Relaxed structures from a DFT study of these cases:
- bis(tert-butylimido)bis(dimethylamido)molybdenum adsorbed on a full inhibitor layer of butanal (bound by butanal → C4H8O*; 0.9 per nm²) on amorphous Si3N4 with 4.3 NH2 and 4.3 NH per nm²
- the reaction N-H* + Mo(NtBu)2(NMe2)2 → N-Mo(NtBu)2(NMe2)* + HNMe2 (Mo(NtBu)2(NMe2)2 = bis(tert-butylimido)bis(dimethylamido)molybdenum) at a full inhibitor layer of butanal (bound by butanal → C4H8O*; 0.9 per nm²) on amorphous Si3N4 with 4.3 NH2 and 4.3 NH per nm²
- the reaction N-[C4H8O]* + Mo(NtBu)2(NMe2)2 → N-Mo(NtBu)2(NMe2)* + [C4H8O]NMe2* (Mo(NtBu)2(NMe2)2 = bis(tert-butylimido)bis(dimethylamido)molybdenum) at a full inhibitor layer of butanal (bound by butanal → C4H8O*; 0.9 per nm²) on amorphous Si3N4 with 4.3 NH2 and 4.3 NH per nm²

They can include metastable forms and reference structures, such as a clean host or a free molecule. Learned potentials proposed many of the starting structures, and made any amorphous part.

A slab (C16H66MoN50OSi31), relaxed in r2SCAN+rVV10 with the first 39 atoms held:
165
Lattice="10.7284 0 0 0.5929 10.8538 0 0 0 27.5" pbc="T T F"
H 2.188 4.547 6
H 5.754 2.33 6.18
H 10.494 4.261 6.169
H 3.997 7.335 6.398
H 6.981 8.052 6.417
H 3.483 2.948 6.589
H 6.258 10.457 6.727
H 5.228 4.859 6.786
Si 1.007 4.577 6.898
H 1.956 8.568 7.009
H 10.335 1.802 7.178
N 3.734 6.919 7.282
Si 5.192 1.868 7.478
N 3.711 2.662 7.536
N 8.811 6.255 7.483
H 2.967 10.382 7.474
N 5.474 0.144 7.553
H 8.732 0.884 7.605
H 11.187 8.916 7.608
N 0.959 6.191 7.706
Si 7.428 7.49 7.714
N 8.138 0.096 7.828
Si 4.791 5.75 7.882
Si 2.231 7.385 7.867
N 10.335 8.554 8.019
N 1.193 3.546 8.275
Si 10.277 6.88 8.401
N 3.258 10.443 8.433
Si 10.619 2.415 8.501
N 6.178 6.616 8.522
Si 6.697 0.455 8.707
N 6.376 2.136 8.839
Si 2.889 3.427 8.774
Si 9.291 9.658 8.783
Si 8.696 4.95 8.914
N 7.897 8.588 8.904
N 9.094 3.269 8.985
N 3.942 4.813 9.137
N 2.371 7.853 9.543
Si 2.236 0.797 9.616
N 0.523 1.113 9.594
Si 3.47 9.265 9.631
Si 7.502 3.029 9.83
N 9.794 5.988 9.788
N 7.273 4.739 9.886
N 3.059 2.265 10.007
N 4.981 8.667 9.965
Si 6.635 8.933 10.014
Si 6.399 6.183 10.203
N 9.722 10.445 10.348
N 7.13 10.54 10.32
Si 3.89 5.101 10.821
N 3.36 10.552 10.819
Si 10.557 0.224 11.019
Si 1.963 7.099 11.122
N 6.93 7.602 11.102
N 4.987 6.279 11.216
N 2.278 5.368 11.299
N 7.813 2.462 11.444
Si 10.028 5.779 11.444
Si 8.429 10.33 11.488
Si 3.644 2.472 11.63
N 4.622 3.811 11.593
Si 4.77 7.952 11.574
N 10.509 4.145 11.78
N 11.109 7.089 11.803
N 3.087 8.019 12.078
N 0.878 9.702 12.103
N 4.768 1.294 12.198
Si 4.399 10.74 12.237
N 10.517 1.415 12.277
Si 9.453 2.797 12.26
N 8.852 8.838 12.275
Si 1.413 4.27 12.39
Si 6.477 1.789 12.517
H 5.105 4.024 12.462
N 8.69 6.039 12.478
Si 7.84 7.503 12.53
N 2.23 2.747 12.62
Si 10.486 8.499 12.592
N 5.271 9.307 12.566
N 7.404 0.397 12.874
Si 2.326 9.333 12.982
H 8.533 5.33 13.185
N 2.433 0.05 13.315
Si 1.299 1.402 13.27
H 5.75 9.16 13.448
H 7.825 10.656 13.672
N 6.244 2.936 13.773
N 9.085 3.281 13.89
N 1.209 4.886 14.004
N 6.985 7.602 14.039
H 7.043 3.452 14.119
H 0.779 5.802 14.089
H 6.336 6.85 14.244
O 10.414 8.239 14.241
H 9.864 3.798 14.291
H 2.233 7.531 14.423
H 5.567 2.752 14.497
N 2.009 8.519 14.478
H 8.749 2.592 14.551
H 2.02 4.827 14.603
H 7.644 7.661 14.809
N 0.788 1.47 14.899
H 4.743 5.106 14.913
C 0.735 8.728 15.096
H 10.844 2.152 15.208
H 0.596 9.811 15.216
H 5.768 0.768 15.319
H 8.373 0.542 15.386
H 3.759 2.866 15.528
H 1.507 1.322 15.591
H 3.37 5.987 15.623
H 8.731 9.682 15.739
C 4.345 5.54 15.834
H 9.066 5.711 15.799
H 6.181 9.914 15.767
C 5.712 0.074 16.159
H 5.004 6.346 16.164
C 8.815 10.674 16.191
H 2.345 3.592 16.291
H 0.756 6.966 16.315
H 10.482 3.936 16.402
C 0.602 8.048 16.444
C 3.381 3.289 16.461
H 7.487 5.912 16.6
C 8.514 5.575 16.742
H 4.83 0.327 16.75
H 10.296 8.172 16.781
H 9.704 10.69 16.825
C 4.225 4.477 16.935
C 6.979 0.168 17.016
H 3.39 2.506 17.223
N 8.532 4.187 17.155
H 2.584 8.332 17.229
C 9.884 3.683 17.29
N 5.548 4.051 17.295
H 9.88 2.599 17.42
N 7.155 1.501 17.533
H 8.993 6.225 17.49
C 1.557 8.605 17.49
H 1.521 9.701 17.455
H 7.352 9.031 17.84
Mo 6.981 3.215 17.887
H 2.546 5.429 17.922
H 10.399 4.128 18.156
C 3.56 5.104 18.168
C 7.458 10.057 18.203
H 4.127 5.971 18.512
H 8.352 10.112 18.828
H 6.588 10.303 18.815
C 1.215 8.128 18.895
H 3.509 4.378 18.981
H 1.215 7.037 18.953
H 10.948 8.47 19.189
H 1.928 8.498 19.634
N 6.973 3.336 19.846
H 6.337 5.338 19.787
H 7.566 1.374 20.26
C 6.553 4.553 20.512
C 7.262 2.275 20.787
H 5.647 4.383 21.113
H 7.337 4.919 21.188
H 6.379 2.043 21.401
H 8.068 2.569 21.473

A slab (C16H66MoN50OSi31), relaxed in r2SCAN+rVV10 with the first 39 atoms held:
165
Lattice="10.7284 0 0 0.5929 10.8538 0 0 0 27.5" pbc="T T F"
H 2.188 4.547 6
H 5.754 2.33 6.18
H 10.494 4.261 6.169
H 3.997 7.335 6.398
H 6.981 8.052 6.417
H 3.483 2.948 6.589
H 6.258 10.457 6.727
H 5.228 4.859 6.786
Si 1.007 4.577 6.898
H 1.956 8.568 7.009
H 10.335 1.802 7.178
N 3.734 6.919 7.282
Si 5.192 1.868 7.478
N 3.711 2.662 7.536
N 8.811 6.255 7.483
H 2.967 10.382 7.474
N 5.474 0.144 7.553
H 8.732 0.884 7.605
H 11.187 8.916 7.608
N 0.959 6.191 7.706
Si 7.428 7.49 7.714
N 8.138 0.096 7.828
Si 4.791 5.75 7.882
Si 2.231 7.385 7.867
N 10.335 8.554 8.019
N 1.193 3.546 8.275
Si 10.277 6.88 8.401
N 3.258 10.443 8.433
Si 10.619 2.415 8.501
N 6.178 6.616 8.522
Si 6.697 0.455 8.707
N 6.376 2.136 8.839
Si 2.889 3.427 8.774
Si 9.291 9.658 8.783
Si 8.696 4.95 8.914
N 7.897 8.588 8.904
N 9.094 3.269 8.985
N 3.942 4.813 9.137
N 2.371 7.853 9.543
Si 2.24 0.798 9.614
N 0.527 1.115 9.589
Si 3.469 9.264 9.631
Si 7.499 3.029 9.835
N 9.793 5.992 9.792
N 7.274 4.741 9.887
N 3.065 2.265 10.006
N 4.981 8.667 9.956
Si 6.632 8.937 10.01
Si 6.398 6.184 10.203
N 7.13 10.542 10.32
N 9.722 10.457 10.339
Si 3.894 5.097 10.823
N 3.36 10.551 10.818
Si 10.56 0.225 11.008
Si 1.965 7.096 11.121
N 6.915 7.611 11.109
N 4.987 6.277 11.213
N 2.281 5.366 11.299
Si 10.027 5.783 11.45
N 7.809 2.465 11.451
Si 8.434 10.33 11.481
Si 3.65 2.472 11.63
N 4.631 3.81 11.602
Si 4.779 7.952 11.568
N 10.509 4.151 11.79
N 0.387 7.085 11.819
N 3.094 8.018 12.066
N 0.884 9.7 12.078
N 4.766 1.29 12.201
N 8.865 8.832 12.246
Si 4.395 10.741 12.235
N 10.521 1.413 12.268
Si 9.456 2.795 12.256
Si 1.417 4.276 12.397
Si 6.477 1.78 12.536
H 5.088 4.025 12.485
N 8.683 6.043 12.48
Si 7.844 7.514 12.527
N 2.231 2.751 12.613
Si 10.493 8.507 12.591
N 5.256 9.308 12.57
N 7.408 0.384 12.873
Si 2.329 9.331 12.959
H 8.528 5.345 13.198
N 2.42 0.051 13.31
Si 1.298 1.411 13.261
H 5.804 9.178 13.414
H 7.876 10.657 13.691
N 6.25 2.896 13.817
N 9.097 3.238 13.9
N 1.219 4.887 14.014
N 7.001 7.666 14.032
H 7.082 3.379 14.133
H 0.757 5.786 14.108
O 10.402 8.305 14.249
H 9.86 3.783 14.296
H 6.328 6.948 14.272
H 2.225 7.521 14.402
N 2.005 8.509 14.447
H 8.857 2.479 14.526
H 5.654 2.641 14.597
H 2.014 4.837 14.636
H 7.65 7.762 14.805
N 0.81 1.516 14.902
H 3.454 3.262 15.068
C 0.754 8.746 15.095
H 0.272 2.306 15.219
H 0.651 9.833 15.229
H 3.857 0.966 15.355
H 7.571 5.17 15.529
H 7.81 0.93 15.599
H 1.55 1.315 15.56
H 9.476 10.431 15.997
C 3.655 3.471 16.129
H 4.104 4.461 16.221
H 8.856 6.202 16.188
C 7.994 0.125 16.314
H 0.8 6.981 16.309
H 7.727 10.303 16.289
C 4.078 1.115 16.422
C 8.207 5.346 16.398
C 0.617 8.056 16.441
H 8.835 4.466 16.54
H 3.446 8.586 16.518
H 2.68 3.483 16.644
H 5.814 6.73 16.622
H 4.831 0.388 16.727
N 4.546 2.466 16.678
H 10.298 8.157 16.745
H 3.154 0.887 16.982
H 9.346 2.397 17.052
H 7.123 7.719 17.298
C 2.992 8.219 17.438
H 10.317 0.995 17.533
C 6.492 6.841 17.469
H 3.094 7.13 17.451
C 1.524 8.625 17.533
H 1.446 9.72 17.518
C 7.353 5.584 17.645
C 8.171 0.712 17.721
C 9.428 1.583 17.775
N 6.473 4.462 17.848
N 7.008 1.501 18.013
Mo 5.863 2.83 18.104
H 3.559 8.613 18.285
H 5.889 7.018 18.362
H 1.132 8.309 18.505
H 9.73 9.806 18.543
H 8.919 6.606 18.745
H 7.964 9.817 18.725
H 9.543 2.019 18.769
C 8.863 10.436 18.754
C 8.257 5.744 18.872
H 8.867 4.849 19.008
H 7.657 5.893 19.771
H 8.967 10.848 19.759
N 5.036 2.77 19.883
H 4.507 4.8 19.88
H 5.469 0.751 20.235
C 4.45 3.928 20.53
C 4.998 1.597 20.732
H 3.395 3.748 20.775
H 3.963 1.324 20.979
H 4.972 4.158 21.47
H 5.523 1.783 21.681

A slab (C16H66MoN50OSi31), relaxed in r2SCAN+rVV10 with the first 39 atoms held:
165
Lattice="10.7284 0 0 0.5929 10.8538 0 0 0 27.5" pbc="T T F"
H 2.188 4.547 6
H 5.754 2.33 6.18
H 10.494 4.261 6.169
H 3.997 7.335 6.398
H 6.981 8.052 6.417
H 3.483 2.948 6.589
H 6.258 10.457 6.727
H 5.228 4.859 6.786
Si 1.007 4.577 6.898
H 1.956 8.568 7.009
H 10.335 1.802 7.178
N 3.734 6.919 7.282
Si 5.192 1.868 7.478
N 3.711 2.662 7.536
N 8.811 6.255 7.483
H 2.967 10.382 7.474
N 5.474 0.144 7.553
H 8.732 0.884 7.605
H 11.187 8.916 7.608
N 0.959 6.191 7.706
Si 7.428 7.49 7.714
N 8.138 0.096 7.828
Si 4.791 5.75 7.882
Si 2.231 7.385 7.867
N 10.335 8.554 8.019
N 1.193 3.546 8.275
Si 10.277 6.88 8.401
N 3.258 10.443 8.433
Si 10.619 2.415 8.501
N 6.178 6.616 8.522
Si 6.697 0.455 8.707
N 6.376 2.136 8.839
Si 2.889 3.427 8.774
Si 9.291 9.658 8.783
Si 8.696 4.95 8.914
N 7.897 8.588 8.904
N 9.094 3.269 8.985
N 3.942 4.813 9.137
N 2.371 7.853 9.543
Si 2.237 0.797 9.616
N 0.523 1.113 9.594
Si 3.47 9.265 9.632
Si 7.501 3.029 9.831
N 9.794 5.988 9.788
N 7.273 4.74 9.887
N 3.06 2.265 10.006
N 4.981 8.667 9.965
Si 6.634 8.934 10.013
Si 6.399 6.183 10.203
N 9.723 10.446 10.347
N 7.13 10.54 10.32
Si 3.89 5.101 10.822
N 3.361 10.552 10.819
Si 10.557 0.224 11.02
Si 1.963 7.099 11.122
N 6.928 7.603 11.103
N 4.988 6.279 11.217
N 2.278 5.368 11.3
N 7.813 2.462 11.444
Si 10.028 5.779 11.444
Si 8.43 10.33 11.487
Si 3.645 2.472 11.63
N 4.623 3.811 11.593
Si 4.771 7.952 11.574
N 10.509 4.145 11.779
N 11.11 7.089 11.804
N 3.088 8.018 12.079
N 0.879 9.702 12.102
N 4.768 1.294 12.198
Si 4.399 10.74 12.237
N 10.517 1.414 12.278
Si 9.453 2.797 12.26
N 8.854 8.837 12.272
Si 1.413 4.269 12.39
Si 6.477 1.788 12.518
H 5.104 4.024 12.463
N 8.69 6.04 12.478
Si 7.841 7.504 12.529
N 2.23 2.748 12.621
Si 10.487 8.499 12.592
N 5.271 9.308 12.567
N 7.403 0.395 12.874
Si 2.328 9.334 12.981
H 8.529 5.328 13.182
N 2.434 0.051 13.316
Si 1.3 1.403 13.27
H 5.755 9.163 13.447
H 7.827 10.655 13.674
N 6.245 2.933 13.776
N 9.085 3.283 13.889
N 1.206 4.885 14.004
N 6.989 7.609 14.04
H 7.043 3.449 14.123
H 0.781 5.803 14.091
H 6.338 6.86 14.248
O 10.416 8.241 14.242
H 9.864 3.801 14.29
H 2.232 7.533 14.425
H 5.569 2.746 14.501
N 2.01 8.521 14.479
H 8.747 2.597 14.553
H 2.014 4.819 14.606
H 7.651 7.668 14.807
N 0.789 1.473 14.9
H 4.769 5.1 14.886
C 0.737 8.734 15.095
H 10.844 2.155 15.206
H 0.598 9.818 15.21
H 5.759 0.77 15.348
H 8.367 0.55 15.388
H 3.761 2.873 15.531
H 1.509 1.329 15.592
H 3.382 5.981 15.568
C 4.359 5.547 15.797
H 9.094 5.725 15.769
H 8.731 9.693 15.76
H 6.178 9.922 15.815
H 5.006 6.366 16.119
C 5.716 0.086 16.197
C 8.819 10.69 16.202
H 2.353 3.609 16.297
H 0.763 6.98 16.325
H 10.498 3.953 16.381
C 0.604 8.062 16.447
C 3.39 3.308 16.462
H 7.498 5.92 16.54
C 8.525 5.593 16.703
H 4.841 0.343 16.796
H 10.298 8.185 16.783
H 9.716 10.713 16.825
C 4.239 4.501 16.915
C 6.992 0.19 17.037
N 8.545 4.208 17.128
H 3.405 2.535 17.233
H 2.586 8.365 17.224
C 9.898 3.707 17.27
N 5.561 4.075 17.278
H 9.894 2.624 17.41
N 7.172 1.527 17.541
H 8.985 6.254 17.454
C 1.558 8.63 17.489
H 1.511 9.725 17.451
Mo 6.996 3.246 17.874
H 2.568 5.483 17.886
H 7.37 9.06 17.882
H 10.411 4.159 18.134
C 3.578 5.151 18.139
C 7.486 10.089 18.235
H 4.154 6.018 18.47
H 8.39 10.146 18.845
C 1.224 8.153 18.896
H 6.626 10.344 18.857
H 3.519 4.438 18.962
H 1.24 7.062 18.959
H 10.952 8.481 19.19
H 1.933 8.537 19.632
H 6.37 5.398 19.739
N 6.998 3.395 19.831
H 7.587 1.438 20.282
C 6.582 4.624 20.476
C 7.279 2.348 20.791
H 5.676 4.467 21.08
H 7.366 4.999 21.146
H 6.392 2.128 21.403
H 8.08 2.653 21.478

A slab (C16H66MoN50OSi31), relaxed in r2SCAN+rVV10 with the first 39 atoms held:
165
Lattice="10.7284 0 0 0.5929 10.8538 0 0 0 27.5" pbc="T T F"
H 2.188 4.547 6
H 5.754 2.33 6.18
H 10.494 4.261 6.169
H 3.997 7.335 6.398
H 6.981 8.052 6.417
H 3.483 2.948 6.589
H 6.258 10.457 6.727
H 5.228 4.859 6.786
Si 1.007 4.577 6.898
H 1.956 8.568 7.009
H 10.335 1.802 7.178
N 3.734 6.919 7.282
Si 5.192 1.868 7.478
N 3.711 2.662 7.536
N 8.811 6.255 7.483
H 2.967 10.382 7.474
N 5.474 0.144 7.553
H 8.732 0.884 7.605
H 11.187 8.916 7.608
N 0.959 6.191 7.706
Si 7.428 7.49 7.714
N 8.138 0.096 7.828
Si 4.791 5.75 7.882
Si 2.231 7.385 7.867
N 10.335 8.554 8.019
N 1.193 3.546 8.275
Si 10.277 6.88 8.401
N 3.258 10.443 8.433
Si 10.619 2.415 8.501
N 6.178 6.616 8.522
Si 6.697 0.455 8.707
N 6.376 2.136 8.839
Si 2.889 3.427 8.774
Si 9.291 9.658 8.783
Si 8.696 4.95 8.914
N 7.897 8.588 8.904
N 9.094 3.269 8.985
N 3.942 4.813 9.137
N 2.371 7.853 9.543
Si 2.235 0.798 9.611
N 0.526 1.132 9.602
Si 3.457 9.267 9.64
Si 7.497 3.028 9.847
N 9.793 5.997 9.791
N 7.276 4.747 9.894
N 3.068 2.262 9.997
N 4.971 8.673 9.952
Si 6.616 8.944 9.982
Si 6.384 6.184 10.205
N 7.125 10.54 10.311
N 9.727 10.479 10.322
Si 3.904 5.075 10.823
N 3.327 10.554 10.823
Si 10.561 0.233 11.014
Si 2.003 7.096 11.133
N 6.838 7.647 11.142
N 4.977 6.265 11.205
N 2.3 5.356 11.308
Si 10.046 5.78 11.444
Si 8.438 10.292 11.446
N 7.796 2.463 11.466
Si 3.659 2.443 11.615
N 4.649 3.781 11.601
Si 4.84 7.95 11.586
N 10.515 4.134 11.754
N 0.423 7.066 11.831
N 3.129 8.034 12.085
N 8.882 8.771 12.121
N 0.884 9.69 12.051
N 4.747 1.242 12.169
N 10.499 1.403 12.306
Si 9.442 2.805 12.259
Si 4.343 10.718 12.255
Si 1.417 4.251 12.368
H 5.078 4.009 12.492
N 8.71 6.044 12.479
Si 7.842 7.491 12.524
Si 10.491 8.498 12.545
Si 6.446 1.732 12.556
N 2.241 2.733 12.601
N 5.237 9.301 12.661
N 7.284 0.255 12.831
H 6.195 9.602 12.828
Si 2.295 9.306 12.986
H 8.471 5.287 13.111
N 2.383 0.021 13.336
Si 1.298 1.409 13.279
H 7.654 0.025 13.74
N 6.253 2.723 13.92
N 9.08 3.333 13.873
H 6.992 3.427 13.951
N 1.184 4.854 13.985
H 0.715 5.751 14.045
N 6.98 7.449 13.997
H 5.658 5.133 14.182
H 6.244 8.104 14.214
O 10.306 8.393 14.196
H 9.868 3.837 14.274
H 2.155 7.459 14.36
N 1.919 8.442 14.443
H 8.714 2.669 14.54
H 1.972 4.843 14.615
H 4.188 6.037 14.58
H 3.833 3.636 14.666
H 7.546 7.247 14.809
N 0.894 1.586 14.937
C 4.934 5.328 14.966
C 0.661 8.637 15.103
H 0.422 2.426 15.241
H 8.075 9.686 15.308
H 9.202 0.554 15.422
N 4.325 4.083 15.44
H 0.6 9.689 15.414
H 1.698 1.401 15.526
H 6.383 10.156 15.546
H 5.46 5.798 15.797
Mo 5.918 2.315 15.94
H 0.469 6.685 15.948
C 7.388 10.249 15.955
N 7.188 0.786 16.059
C 8.612 0.883 16.29
H 2.79 5.27 16.332
C 0.453 7.726 16.3
H 8.897 1.909 16.516
C 3.377 4.362 16.523
H 3.422 10.265 16.496
H 2.708 3.516 16.649
H 8.011 5.772 16.578
N 4.541 1.438 16.651
H 10.166 7.901 16.673
H 9.25 4.537 16.818
N 6.813 3.438 16.949
H 7.418 9.753 16.941
H 2.474 7.769 17.018
H 8.917 0.247 17.138
H 4.949 9.599 17.078
C 8.486 5.132 17.325
C 1.464 7.913 17.417
C 4.094 10.215 17.356
H 3.927 4.515 17.451
H 1.943 1.602 17.589
C 3.953 0.762 17.79
H 1.425 8.95 17.765
C 7.443 4.218 17.981
H 5.894 5.746 18.011
H 8.977 5.763 18.069
H 3.575 9.723 18.182
C 2.735 1.52 18.336
H 1.235 5.923 18.253
H 8.908 2.702 18.528
H 5.896 0.168 18.559
C 1.221 6.965 18.584
H 3.016 2.521 18.666
C 6.39 5.066 18.705
C 4.987 0.652 18.919
C 8.126 3.296 19.001
H 10.974 7.148 19.042
H 2.326 0.98 19.194
H 5.636 4.422 19.162
H 5.253 1.649 19.276
H 7.399 2.614 19.444
H 1.98 7.079 19.361
H 6.862 5.661 19.49
H 4.586 0.075 19.756
H 8.58 3.891 19.797

A slab (C14H59MoN49OSi31), relaxed in r2SCAN+rVV10 with the first 39 atoms held:
155
Lattice="10.7284 0 0 0.5929 10.8538 0 0 0 27.5" pbc="T T F"
H 2.188 4.547 6
H 5.754 2.33 6.18
H 10.494 4.261 6.169
H 3.997 7.335 6.398
H 6.981 8.052 6.417
H 3.483 2.948 6.589
H 6.258 10.457 6.727
H 5.228 4.859 6.786
Si 1.007 4.577 6.898
H 1.956 8.568 7.009
H 10.335 1.802 7.178
N 3.734 6.919 7.282
Si 5.192 1.868 7.478
N 3.711 2.662 7.536
N 8.811 6.255 7.483
H 2.967 10.382 7.474
N 5.474 0.144 7.553
H 8.732 0.884 7.605
H 11.187 8.916 7.608
N 0.959 6.191 7.706
Si 7.428 7.49 7.714
N 8.138 0.096 7.828
Si 4.791 5.75 7.882
Si 2.231 7.385 7.867
N 10.335 8.554 8.019
N 1.193 3.546 8.275
Si 10.277 6.88 8.401
N 3.258 10.443 8.433
Si 10.619 2.415 8.501
N 6.178 6.616 8.522
Si 6.697 0.455 8.707
N 6.376 2.136 8.839
Si 2.889 3.427 8.774
Si 9.291 9.658 8.783
Si 8.696 4.95 8.914
N 7.897 8.588 8.904
N 9.094 3.269 8.985
N 3.942 4.813 9.137
N 2.371 7.853 9.543
Si 2.234 0.799 9.61
N 0.522 1.123 9.597
Si 3.459 9.266 9.638
Si 7.494 3.032 9.84
N 9.793 5.995 9.792
N 7.275 4.749 9.893
N 3.071 2.26 9.995
N 4.974 8.679 9.953
Si 6.62 8.945 9.986
Si 6.382 6.187 10.204
N 7.128 10.542 10.318
N 9.723 10.452 10.335
Si 3.894 5.085 10.822
N 3.327 10.554 10.821
Si 10.556 0.223 11.014
Si 1.993 7.105 11.133
N 6.849 7.646 11.139
N 4.97 6.274 11.194
N 2.286 5.367 11.295
Si 10.043 5.787 11.449
N 7.79 2.465 11.457
Si 8.433 10.3 11.468
Si 3.645 2.457 11.622
N 4.632 3.799 11.617
Si 4.832 7.953 11.583
N 10.509 4.145 11.775
N 0.409 7.081 11.824
N 3.123 8.042 12.082
N 0.871 9.694 12.084
N 4.747 1.26 12.178
N 8.854 8.792 12.204
Si 4.348 10.729 12.246
N 10.489 1.406 12.284
Si 9.44 2.802 12.25
Si 1.419 4.261 12.373
Si 6.441 1.764 12.543
H 5.005 4.045 12.531
N 8.71 6.05 12.489
Si 7.819 7.482 12.544
N 2.217 2.73 12.579
Si 10.481 8.494 12.58
N 5.235 9.307 12.659
N 7.312 0.311 12.847
H 6.193 9.591 12.846
Si 2.304 9.319 12.987
H 8.463 5.279 13.1
N 2.391 0.04 13.323
Si 1.285 1.409 13.258
H 8.114 10.782 13.755
N 6.25 2.822 13.881
N 9.073 3.318 13.869
H 7.003 3.509 13.904
N 1.264 4.863 13.997
N 6.905 7.37 13.982
H 0.846 5.782 14.098
H 6.132 7.973 14.216
O 10.362 8.32 14.232
H 9.863 3.82 14.268
H 2.201 7.518 14.443
H 8.692 2.665 14.541
H 2.111 4.802 14.55
N 1.967 8.504 14.475
H 7.361 6.987 14.795
N 0.817 1.56 14.901
H 0.303 2.393 15.146
C 0.698 8.734 15.101
H 0.596 9.817 15.264
H 1.621 1.495 15.515
H 5.089 9.615 15.513
H 7.565 9.645 15.564
Mo 5.726 2.362 15.781
H 8.79 4.836 15.917
H 3.612 0.193 16.007
H 7.805 0.284 16.047
N 5.701 0.423 15.979
H 3.608 5.606 16.249
H 0.65 6.922 16.232
C 5.104 10.469 16.201
C 7.514 10.523 16.223
N 4.144 2.965 16.315
H 1.597 3.95 16.326
C 0.542 8 16.418
H 9.601 2.442 16.653
N 7.018 3.032 16.745
H 10.242 8.152 16.766
C 8.45 4.975 16.943
H 7.601 5.663 16.935
H 2.549 8.243 17.136
C 3.926 5.212 17.218
H 5.083 10.085 17.231
C 1.988 3.619 17.287
H 5.012 5.303 17.276
H 7.55 10.16 17.26
H 1.685 2.582 17.447
C 3.512 3.744 17.369
H 9.259 5.43 17.521
C 1.532 8.452 17.481
C 9.225 2.681 17.648
C 8.033 3.64 17.574
H 1.467 9.541 17.593
H 3.477 5.824 18.005
H 8.93 1.746 18.128
H 1.53 4.225 18.074
H 10.037 3.129 18.225
C 3.951 3.199 18.734
H 1.321 6.689 18.724
H 3.633 2.16 18.835
H 5.032 3.237 18.829
C 1.278 7.777 18.822
C 7.516 3.898 18.992
H 6.688 4.607 18.983
H 11.016 8.031 19.209
H 7.181 2.969 19.457
H 3.502 3.78 19.545
H 8.32 4.318 19.601
H 2.015 8.073 19.572
